Relaxed structures: I41/amd Mo2N(001) on P42/mnm ZnF2(100)

3 cells of Mo2N(001) on 4 of ZnF2(100), with [110] along [001]; the film is strained by +4.1% and +3.8% in the plane and −3.5% along its normal. The learned potential PET-MAD placed the film on the substrate, for up to three pairs of terminations. DFT then relaxed up to 6 Å on each side of the interface, with the rest of the substrate held and the rest of the film rigid, and the same atoms of each slab alone.

The interface (64 F, 36 Mo, 18 N and 32 Zn atoms), relaxed in r2SCAN+rVV10:
150
Lattice="-6.264 0 0 -3.132 -9.3659 0 0 0 43.2" pbc="T T F"
F -6.267 -7.641 6.634
F -3.135 -7.641 6.634
F -6.267 -2.958 6.634
F -3.135 -2.958 6.634
Zn -7.832 -7.06 7.607
Zn -4.7 -7.06 7.607
Zn -4.7 -2.377 7.607
Zn -1.568 -2.377 7.607
F -6.265 -5.996 8.484
F -3.133 -5.996 8.484
F -6.265 -1.313 8.484
F -3.133 -1.313 8.484
F -7.829 -8.393 9.097
F -4.697 -8.393 9.097
F -4.697 -3.709 9.097
F -1.565 -3.709 9.097
Zn -6.263 -9.36 9.982
Zn -3.131 -9.36 9.982
Zn -6.263 -4.677 9.982
Zn -3.131 -4.677 9.982
F -7.829 -5.619 10.886
F -4.696 -5.619 10.886
F -4.696 -0.935 10.886
F -1.564 -0.935 10.886
F -6.264 -7.956 11.42
F -3.132 -7.956 11.42
F -6.264 -3.273 11.42
F -3.132 -3.273 11.42
Zn -7.83 -7.024 12.327
Zn -4.698 -7.024 12.327
Zn -4.698 -2.341 12.327
Zn -1.566 -2.341 12.327
F -6.264 -6.101 13.25
F -3.132 -6.101 13.25
F -6.264 -1.418 13.25
F -3.132 -1.418 13.25
F -7.83 -8.443 13.745
F -4.698 -8.443 13.745
F -4.698 -3.76 13.745
F -1.566 -3.76 13.745
Zn -6.264 -4.683 14.668
Zn -3.132 -4.683 14.668
Zn -3.132 0 14.668
Zn 0 0 14.668
F -7.83 -5.606 15.592
F -4.698 -5.606 15.592
F -4.698 -0.923 15.592
F -1.566 -0.923 15.592
F -6.264 -7.948 16.086
F -3.132 -7.948 16.086
F -6.264 -3.265 16.086
F -3.132 -3.265 16.086
Zn -7.83 -7.024 17.01
Zn -4.698 -7.024 17.01
Zn -4.698 -2.341 17.01
Zn -1.566 -2.341 17.01
F -6.264 -6.101 17.933
F -3.132 -6.101 17.933
F -6.264 -1.418 17.933
F -3.132 -1.418 17.933
F -7.83 -8.443 18.428
F -4.698 -8.443 18.428
F -4.698 -3.76 18.428
F -1.566 -3.76 18.428
Zn -6.264 -4.683 19.351
Zn -3.132 -4.683 19.351
Zn -3.132 0 19.351
Zn 0 0 19.351
F -7.828 -5.552 20.263
F -4.704 -5.637 20.309
F -1.565 -0.866 20.321
F -4.702 -0.877 20.357
F -3.059 -7.909 20.69
F -6.278 -3.189 20.711
F -3.152 -3.176 20.697
F -6.312 -7.966 20.75
Zn -7.84 -6.997 21.588
Zn -4.683 -7.115 21.701
Zn -1.564 -2.308 21.703
Zn -4.698 -2.334 21.75
F -3.07 -6.255 22.647
F -6.328 -6.354 22.662
F -4.776 -4.075 22.776
F -1.7 -4.019 22.796
F -3.101 -1.565 22.826
F -6.255 -1.526 22.792
F -4.489 -8.559 22.936
Zn -6.339 -4.769 23.815
Zn -3.179 -4.685 23.947
Zn -0.461 -0.166 24.369
F -7.758 -9.304 24.613
F -7.849 -5.768 24.845
F -4.738 -5.725 24.773
Zn -2.817 -1.094 24.84
F -6.855 -3.27 24.93
F -3.889 -2.981 24.906
N -6.116 -7.647 26.59
N -5.906 -1.372 26.726
Mo -7.608 -9.114 26.764
Mo -4.687 -6.234 26.81
N -2.97 -4.602 26.826
Mo -1.125 -2.799 26.834
Mo -1.375 0 26.902
Mo -7.788 -6.066 26.973
Mo -4.379 -3.092 27.006
Mo -2.966 -7.675 28.51
Mo -6.085 -4.595 28.518
Mo -2.994 -1.482 28.542
Mo -6.116 -7.753 28.694
N -7.719 -9.325 28.765
N -4.582 -6.219 28.807
N -1.506 -3.109 28.771
Mo -6.136 -1.52 28.765
Mo -3.007 -4.635 28.872
Mo -4.537 -9.306 30.45
Mo -7.666 -6.173 30.453
Mo -4.57 -3.043 30.465
N -3.013 -7.762 30.604
N -6.151 -4.639 30.608
N -3.033 -1.502 30.616
Mo -7.731 -9.312 30.811
Mo -4.572 -6.187 30.822
Mo -1.481 -3.068 30.815
Mo -6.132 -7.75 32.337
Mo -3 -4.628 32.337
Mo -6.132 -1.506 32.337
N -4.628 -9.356 32.52
N -7.76 -6.234 32.52
N -4.628 -3.112 32.52
Mo -3.014 -7.776 32.679
Mo -6.146 -4.654 32.679
Mo -3.014 -1.532 32.679
Mo -7.767 -9.29 34.411
N -6.205 -7.753 34.353
Mo -4.635 -6.168 34.411
N -3.073 -4.631 34.353
Mo -1.503 -3.046 34.411
N -6.205 -1.51 34.353
Mo -4.542 -9.323 34.588
Mo -7.674 -6.201 34.588
Mo -4.542 -3.079 34.588
Mo -3.022 -7.734 36.169
Mo -6.154 -4.612 36.169
Mo -3.022 -1.49 36.169
Mo -6 -7.838 36.29
Mo -2.868 -4.716 36.29
Mo -6 -1.594 36.29
N -7.733 -9.264 36.516
N -4.601 -6.142 36.516
N -1.469 -3.02 36.516

The strained slab of I41/amd Mo2N(001) alone (36 Mo and 18 N atoms), relaxed in r2SCAN+rVV10:
54
Lattice="-6.264 0 0 -3.132 -9.3659 0 0 0 23.04" pbc="T T F"
N -6.268 -7.855 6.525
N -6.133 -1.48 6.535
N -2.999 -4.499 6.609
Mo -7.723 -9.353 6.771
Mo -4.861 -6.392 6.778
Mo -1.326 -2.993 6.786
Mo -4.483 -3.034 6.936
Mo -4.567 -9.29 6.955
Mo -7.854 -6.003 6.955
Mo -3.042 -7.708 8.467
Mo -6.132 -4.582 8.48
Mo -2.99 -1.448 8.501
N -7.743 -9.135 8.712
Mo -6.236 -7.687 8.67
N -4.571 -6.009 8.697
Mo -3.105 -4.547 8.71
N -1.468 -2.904 8.741
Mo -6.234 -1.451 8.666
Mo -4.655 -9.187 10.386
Mo -7.73 -6.123 10.397
Mo -4.637 -2.975 10.401
N -3.073 -7.681 10.561
N -6.207 -4.552 10.565
N -3.081 -1.428 10.576
Mo -4.626 -6.188 10.737
Mo -1.534 -3.098 10.75
Mo -7.772 -9.311 10.757
Mo -6.204 -7.725 12.28
Mo -3.072 -4.603 12.28
Mo -6.204 -1.481 12.28
N -4.699 -9.332 12.463
N -7.831 -6.21 12.463
N -4.699 -3.088 12.463
Mo -3.085 -7.752 12.622
Mo -6.217 -4.63 12.622
Mo -3.085 -1.508 12.622
N -6.277 -7.729 14.297
N -3.145 -4.607 14.297
N -6.277 -1.485 14.297
Mo -7.839 -9.265 14.354
Mo -4.707 -6.144 14.354
Mo -1.575 -3.022 14.354
Mo -4.614 -9.299 14.531
Mo -7.746 -6.177 14.531
Mo -4.614 -3.055 14.531
Mo -3.093 -7.709 16.112
Mo -6.225 -4.587 16.112
Mo -3.093 -1.465 16.112
Mo -6.072 -7.813 16.233
Mo -2.94 -4.691 16.233
Mo -6.072 -1.569 16.233
N -7.805 -9.239 16.459
N -4.673 -6.117 16.459
N -1.541 -2.995 16.459
